Relaxed surfaces of Y3Ga5O12 (Ia-3d)

Miller indices refer to the conventional cell with roughly a = 12.3 Å. A slab's termination, or an adsorbate's site, needn't be the most stable one. Unless it was free, the lattice is the bulk crystal's, which may come from another functional.

A (100) slab (40 Ga, 96 O and 24 Y atoms), relaxed in r2SCAN with the first 68 atoms held:
160
Lattice="12.282 0 0 0 12.282 0 0 0 27.582" pbc="T T F"
O 3.409 1.229 11.577
O 8.873 4.912 11.577
O 2.732 7.37 11.577
O 9.55 11.053 11.577
O 7.37 2.392 11.917
O 4.912 3.749 11.917
O 11.053 8.533 11.917
O 1.229 9.89 11.917
Y 1.535 0 12.256
Ga 4.606 0 12.256
Y 7.676 0 12.256
Ga 10.747 0 12.256
Ga 3.07 3.07 12.256
Ga 9.211 3.07 12.256
Ga 1.535 6.141 12.256
Y 4.606 6.141 12.256
Ga 7.676 6.141 12.256
Y 10.747 6.141 12.256
Ga 3.07 9.211 12.256
Ga 9.211 9.211 12.256
O 1.229 2.392 12.594
O 11.053 3.749 12.594
O 4.912 8.533 12.594
O 7.37 9.89 12.594
O 9.55 1.229 12.934
O 2.732 4.912 12.934
O 8.873 7.37 12.934
O 3.409 11.053 12.934
O 5.802 0.678 13.485
O 6.48 5.463 13.485
O 0.339 6.819 13.485
O 11.943 11.604 13.485
Ga 0 3.07 13.791
Y 6.141 3.07 13.791
Y 0 9.211 13.791
Ga 6.141 9.211 13.791
O 3.749 2.732 14.097
O 8.533 3.409 14.097
O 2.392 8.873 14.097
O 9.89 9.55 14.097
O 1.841 0.339 14.648
O 10.44 5.802 14.648
O 4.299 6.48 14.648
O 7.982 11.943 14.648
O 11.604 1.841 14.988
O 0.678 4.299 14.988
O 6.819 7.982 14.988
O 5.463 10.44 14.988
Ga 0 0 15.326
Ga 6.141 0 15.326
Ga 3.07 1.535 15.326
Y 9.211 1.535 15.326
Y 3.07 4.606 15.326
Ga 9.211 4.606 15.326
Ga 0 6.141 15.326
Ga 6.141 6.141 15.326
Ga 3.07 7.676 15.326
Y 9.211 7.676 15.326
Y 3.07 10.747 15.326
Ga 9.211 10.747 15.326
O 6.819 1.841 15.665
O 5.463 4.299 15.665
O 11.604 7.982 15.665
O 0.678 10.44 15.665
O 4.299 0.339 16.004
O 7.982 5.802 16.004
O 1.841 6.48 16.004
O 10.44 11.943 16.004
O 10.304 2.818 7.627
O 1.978 3.323 7.627
Ga 0 3.07 7.8
Y 0 9.211 7.85
O 10.1 8.914 7.983
O 2.182 9.509 7.983
O 10.574 0.05 8.492
O 1.708 6.091 8.492
O 8.019 6.428 8.538
O 4.263 11.995 8.538
Ga 9.607 1.578 8.866
O 0.529 1.711 8.909
O 11.753 4.43 8.909
Ga 2.675 4.563 8.866
O 5.365 7.785 8.937
O 6.917 10.638 8.937
Ga 9.216 7.702 9.072
Ga 3.066 10.721 9.072
Y 3.065 1.536 9.23
Y 9.217 4.605 9.23
Y 3.195 7.657 9.181
Y 9.087 10.766 9.181
Ga 6.073 0.03 9.255
Ga 6.209 6.111 9.255
Ga 12.227 0.019 9.391
O 8.077 0.626 9.393
O 4.205 5.515 9.393
Ga 0.055 6.122 9.391
O 5.349 1.811 9.507
O 6.933 4.33 9.507
O 0.468 7.969 9.516
O 11.814 10.454 9.516
O 10.444 6.464 9.806
O 1.838 11.959 9.806
O 9.921 2.722 10.369
O 2.361 3.419 10.369
O 8.556 8.853 10.383
O 3.726 9.57 10.383
Y 6.141 9.211 10.477
Ga 6.141 3.07 10.588
Y 0 3.07 10.771
Ga 0 9.211 10.776
O 11.953 0.706 11.117
O 0.329 5.435 11.117
O 6.436 6.76 11.065
O 5.846 11.663 11.065
O 2.42 2.769 16.481
O 9.862 3.372 16.481
O 3.848 8.907 16.518
O 8.434 9.516 16.518
Ga 6.141 3.07 16.836
Y 6.141 9.211 16.758
Ga 0 9.211 16.972
O 0.455 0.665 17.134
Y 0 3.07 17.061
O 11.827 5.476 17.134
O 5.859 6.858 17.154
O 6.423 11.565 17.154
O 8.821 1.081 17.81
O 3.461 5.06 17.81
O 9.47 7.404 17.894
O 2.812 11.019 17.894
O 1.362 8.47 17.959
O 10.92 9.953 17.959
O 4.848 2.613 18.114
O 7.434 3.528 18.114
Y 4.615 0.15 18.339
Ga 9.376 3.027 18.26
Ga 2.906 3.114 18.26
Y 7.667 5.991 18.339
Ga 3.032 9.165 18.258
Ga 9.25 9.258 18.258
Y 10.928 0.009 18.381
Y 1.354 6.132 18.381
Ga 4.675 6.241 18.492
Ga 7.607 12.182 18.492
Ga 1.545 0.056 18.583
Ga 10.737 6.085 18.583
O 10.975 2.261 18.663
O 1.307 3.88 18.663
O 2.852 1.321 18.976
O 9.43 4.82 18.976
O 3.963 7.816 19.18
O 8.319 10.607 19.18
O 7.292 8.055 19.277
O 4.99 10.368 19.277
O 6.436 0.902 19.562
O 5.846 5.239 19.562
O 12.033 6.569 19.67
O 0.249 11.854 19.67
Y 6.141 3.07 19.758
Ga 6.141 9.211 19.776

A (110) slab (40 Ga, 96 O and 24 Y atoms), relaxed in r2SCAN with the first 84 atoms held:
160
Lattice="10.6365 0 0 -3.5455 10.0282 0 0 0 32.6693" pbc="T T F"
Ga 0 0 11.992
Ga 5.318 0 11.992
Ga -1.773 5.014 11.992
Ga 3.546 5.014 11.992
O 1.895 3.926 12.232
O -0.122 6.103 12.232
O 6.578 1.365 12.711
O 5.832 8.663 12.711
O 9.377 1.305 12.815
O 3.032 8.723 12.815
Y 2.659 1.88 13.078
Ga 6.205 3.134 13.078
O 4.413 3.57 13.055
O 7.997 6.458 13.055
Ga 6.205 6.894 13.078
Y -0.886 8.148 13.078
O 4.059 0.06 13.534
O -2.286 9.968 13.534
O -1.297 4.263 13.774
O 3.069 5.765 13.774
Y 7.977 0 14.164
Ga -0.886 2.507 14.164
Y 0.886 5.014 14.164
Ga 2.659 7.521 14.164
O 0.906 2.705 14.553
O 0.867 7.323 14.553
O 6.615 3.674 14.793
O 5.794 6.354 14.793
Ga 4.432 0.627 15.249
Y 4.432 4.387 15.249
Y 7.977 5.641 15.249
Ga -2.659 9.401 15.249
O 3.423 2.171 15.272
O -1.65 7.857 15.272
O 8.741 1.755 15.512
O 3.668 8.273 15.512
O 6.224 0.865 15.616
O 6.185 9.163 15.616
O 2.249 4.426 16.095
O -0.476 5.602 16.095
Ga 1.773 2.507 16.335
Ga 7.091 2.507 16.335
Ga 0 7.521 16.335
Ga 5.318 7.521 16.335
O 1.297 0.588 16.575
O 0.476 9.44 16.575
O 7.958 4.149 17.054
O 4.451 5.879 17.054
O 5.441 3.259 17.157
O 6.969 6.769 17.157
Y 9.75 0.627 17.42
O 0.122 2.843 17.397
Ga -0.886 4.387 17.42
Ga 2.659 5.641 17.42
O 1.65 7.185 17.397
Y 2.659 9.401 17.42
O 7.567 1.34 17.876
O 4.842 8.688 17.876
O 2.64 2.309 18.116
O -0.867 7.72 18.116
Y 2.659 0 18.506
Ga 4.432 2.507 18.506
Y 6.205 5.014 18.506
Ga -2.659 7.521 18.506
O 4.842 0.751 18.895
O -3.069 9.277 18.895
O -0.513 4.954 19.135
O 2.286 5.074 19.135
O 9.769 1.444 19.614
Ga 7.977 1.88 19.591
Y 0.886 3.134 19.591
Y 0.886 6.894 19.591
Ga 4.432 8.148 19.591
O 2.64 8.584 19.614
O 4.805 3.709 19.854
O 7.604 6.319 19.854
O 7.604 3.649 19.958
O 4.805 6.379 19.958
O 1.65 1.088 20.437
O 0.122 8.94 20.437
Ga 0 0 20.677
Ga 5.318 0 20.677
Ga -1.773 5.014 20.677
Ga 3.546 5.014 20.677
O 8.429 3.732 7.68
O 7.818 0.48 7.948
Ga 7.537 2.273 7.948
O 0.046 0.937 7.964
O 5.048 5.331 8.164
O 1.151 9.731 8.225
O 3.39 2.392 8.381
O -1.496 8.793 8.745
Ga 2.858 9.461 8.694
Ga 6.029 9.786 8.668
Y -0.775 4.81 8.834
Y 3.112 5.393 8.756
O 3.431 7.758 8.834
Y 1.894 1.037 8.941
O 0.517 6.653 9.133
O 1.195 3.967 9.229
O 6.279 7.993 9.204
Ga 0.243 8.509 9.163
O 6.407 2.642 9.368
Ga 4.507 2.41 9.775
Y 6.221 5.02 9.8
Ga -2.634 7.811 9.838
O 8.342 5.971 10.062
O 4.179 4.167 10.387
O 9.326 0.176 10.484
O 3.082 10.007 10.5
O -0.996 3.662 10.802
Ga 0.836 3.265 10.886
O 2.769 6.34 10.927
Y 4.403 8.14 10.854
Y 7.97 1.805 11.037
Ga 1.028 6.722 10.956
O 1.174 1.474 11.138
O 0.643 8.539 11.106
O 4.114 1.305 11.186
O -2.324 8.695 11.379
O 5.267 6.159 11.676
O 7.249 3.92 11.777
O 5.476 8.934 20.892
O 7.04 1.145 20.993
O -0.551 3.68 21.29
O 2.341 6.319 21.483
O -0.599 6.488 21.532
O 2.416 3.525 21.564
Y 6.197 6.819 21.632
O 4.542 1.326 21.742
Ga 2.801 1.708 21.713
Y 6.175 3.126 21.815
Ga -0.937 8.279 21.784
O -2.769 8.676 21.867
O 4.855 4.993 22.169
O 7.553 5.191 22.186
O 2.406 9.181 22.283
O 10.115 0.957 22.607
Ga -0.861 2.797 22.831
Y 7.993 0.006 22.869
Ga 2.735 7.424 22.894
O 4.635 7.656 23.302
O -0.578 8.982 23.441
O 2.29 1.639 23.536
O 8.051 2.979 23.465
Ga 2.016 3.495 23.506
Y 0.122 6.051 23.728
O 5.203 2.744 23.835
Y -2.548 9.824 23.836
Y 4.885 0.379 23.913
O 0.277 3.779 23.925
Ga 4.631 4.447 23.976
Ga 7.801 4.772 24.002
O 1.617 7.406 24.288
O 2.923 4.717 24.444
O 6.821 0.317 24.505
O 6.046 5.494 24.721
O -1.727 5.951 24.705
Ga 5.764 7.287 24.721
O 6.656 8.746 24.989
